Relaxed crystal structures

LiCaTeI (P-3m1), relaxed in r2SCAN+rVV10:
{"group": "P-3m1", "cell": {"a": 4.511, "c": 14.386}, "sites": [["Li", "2d", "1/3", "2/3", 0.936], ["Ca", "2c", 0, 0, 0.2589], ["Te", "2d", "1/3", "2/3", 0.1308], ["I", "2d", "1/3", "2/3", 0.6195]]}

LiBaTeI (P-3m1), relaxed in r2SCAN+rVV10:
{"group": "P-3m1", "cell": {"a": 4.859, "c": 15.051}, "sites": [["Li", "2d", "1/3", "2/3", 0.937], ["Ba", "2c", 0, 0, 0.2608], ["Te", "2d", "1/3", "2/3", 0.1223], ["I", "2d", "1/3", "2/3", 0.61]]}

Na2SrTeI2 (I4/mmm), relaxed in r2SCAN+rVV10:
{"group": "I4/mmm", "cell": {"a": 4.626, "c": 19.453}, "sites": [["Sr", "2a", 0, 0, 0], ["Te", "2b", 0, 0, 0.5], ["I", "4e", 0, 0, 0.1724], ["Na", "4e", 0, 0, 0.3383]]}

Na2SrTeI2 (Pmmn), relaxed in r2SCAN+rVV10:
{"group": "Pmmn", "origin": 2, "cell": {"a": 4.644, "b": 6.525, "c": 13.723}, "sites": [["Sr", "2a", 0.25, 0.25, 0.0778], ["Na", "2a", 0.25, 0.25, 0.4261], ["Na", "2a", 0.25, 0.25, 0.7542], ["Te", "2b", 0.25, 0.75, 0.0896], ["I", "2b", 0.25, 0.75, 0.4165], ["I", "2b", 0.25, 0.75, 0.7398]]}

Na2SrTeI2 (Ibam), relaxed in r2SCAN+rVV10:
{"group": "Ibam", "cell": {"a": 13.009, "b": 19.55, "c": 6.54}, "sites": [["Sr", "8j", 0.1229, 0.0818, 0], ["Te", "8j", 0.87, 0.0863, 0], ["I", "8j", 0.3827, 0.0855, 0], ["Na", "8j", 0.6307, 0.0816, 0], ["I", "8j", 0.1253, 0.2533, 0], ["Na", "8j", 0.8754, 0.2465, 0]]}

K2SrTeI2 (Ibam), relaxed in r2SCAN+rVV10:
{"group": "Ibam", "cell": {"a": 13.793, "b": 20.745, "c": 6.824}, "sites": [["Sr", "8j", 0.1168, 0.0775, 0], ["Te", "8j", 0.8781, 0.0803, 0], ["I", "8j", 0.3691, 0.0851, 0], ["K", "8j", 0.6288, 0.0855, 0], ["I", "8j", 0.1249, 0.243, 0], ["K", "8j", 0.8745, 0.2451, 0]]}

K2SrTeI2 (Ibam), relaxed in r2SCAN:
{"group": "Ibam", "cell": {"a": 13.927, "b": 20.956, "c": 6.877}, "sites": [["Sr", "8j", 0.116, 0.0769, 0], ["Te", "8j", 0.8789, 0.0797, 0], ["I", "8j", 0.3681, 0.0854, 0], ["K", "8j", 0.6298, 0.0855, 0], ["I", "8j", 0.1249, 0.242, 0], ["K", "8j", 0.8744, 0.2443, 0]]}

KNaSrTeI2 (Ibam), relaxed in r2SCAN+rVV10:
{"group": "Ibam", "cell": {"a": 13.527, "b": 20.062, "c": 6.696}, "sites": [["Sr", "8j", 0.1183, 0.0799, 0], ["Te", "8j", 0.8766, 0.0843, 0], ["I", "8j", 0.3701, 0.0942, 0], ["K", "8j", 0.6264, 0.0826, 0], ["I", "8j", 0.1244, 0.2464, 0], ["Na", "8j", 0.8724, 0.2404, 0]]}

Na2CaTeBr2 (Ibam), relaxed in r2SCAN:
{"group": "Ibam", "cell": {"a": 12.225, "b": 18.38, "c": 6.193}, "sites": [["Ca", "8j", 0.1258, 0.0848, 0], ["Te", "8j", 0.8694, 0.0856, 0], ["Br", "8j", 0.3789, 0.0854, 0], ["Na", "8j", 0.62, 0.0846, 0], ["Br", "8j", 0.1248, 0.2493, 0], ["Na", "8j", 0.8748, 0.2527, 0]]}

KNa3Sr2Te2I4 (C2/m), relaxed in r2SCAN+rVV10:
{"group": "I2/m", "cell": {"a": 13.15, "b": 6.619, "c": 19.901, "beta": 90.28}, "sites": [["Sr", "4i", 0.1219, 0, 0.0827], ["Sr", "4i", 0.6223, 0, 0.4211], ["Te", "4i", 0.8691, 0, 0.0814], ["Te", "4i", 0.3721, 0, 0.4135], ["I", "4i", 0.3819, 0, 0.0873], ["I", "4i", 0.8815, 0, 0.4239], ["I", "4i", 0.1346, 0, 0.2519], ["I", "4i", 0.6145, 0, 0.2482], ["Na", "4i", 0.6302, 0, 0.0783], ["Na", "4i", 0.1333, 0, 0.4146], ["Na", "4i", 0.3741, 0, 0.2551], ["K", "4i", 0.8751, 0, 0.2516]]}

Na2SrTeI2 (P4/nmm), relaxed in r2SCAN+rVV10:
{"group": "P4/nmm", "origin": 2, "cell": {"a": 4.634, "c": 19.4}, "sites": [["Sr", "2c", 0.25, 0.25, 0.0836], ["I", "2c", 0.25, 0.25, 0.2575], ["Na", "2c", 0.25, 0.25, 0.4202], ["I", "2c", 0.25, 0.25, 0.5828], ["Na", "2c", 0.25, 0.25, 0.7488], ["Te", "2c", 0.25, 0.25, 0.9116]]}

Na2SrTeI2 (P4/nmm), relaxed in r2SCAN+rVV10:
{"group": "P4/nmm", "origin": 2, "cell": {"a": 4.636, "c": 38.762}, "sites": [["Sr", "2c", 0.25, 0.25, 0.0437], ["Te", "2c", 0.25, 0.25, 0.1303], ["Na", "2c", 0.25, 0.25, 0.212], ["I", "2c", 0.25, 0.25, 0.2953], ["Na", "2c", 0.25, 0.25, 0.3771], ["I", "2c", 0.25, 0.25, 0.459], ["Na", "2c", 0.25, 0.25, 0.5408], ["I", "2c", 0.25, 0.25, 0.6223], ["Na", "2c", 0.25, 0.25, 0.7034], ["I", "2c", 0.25, 0.25, 0.7847], ["Sr", "2c", 0.25, 0.25, 0.8714], ["Te", "2c", 0.25, 0.25, 0.9572]]}
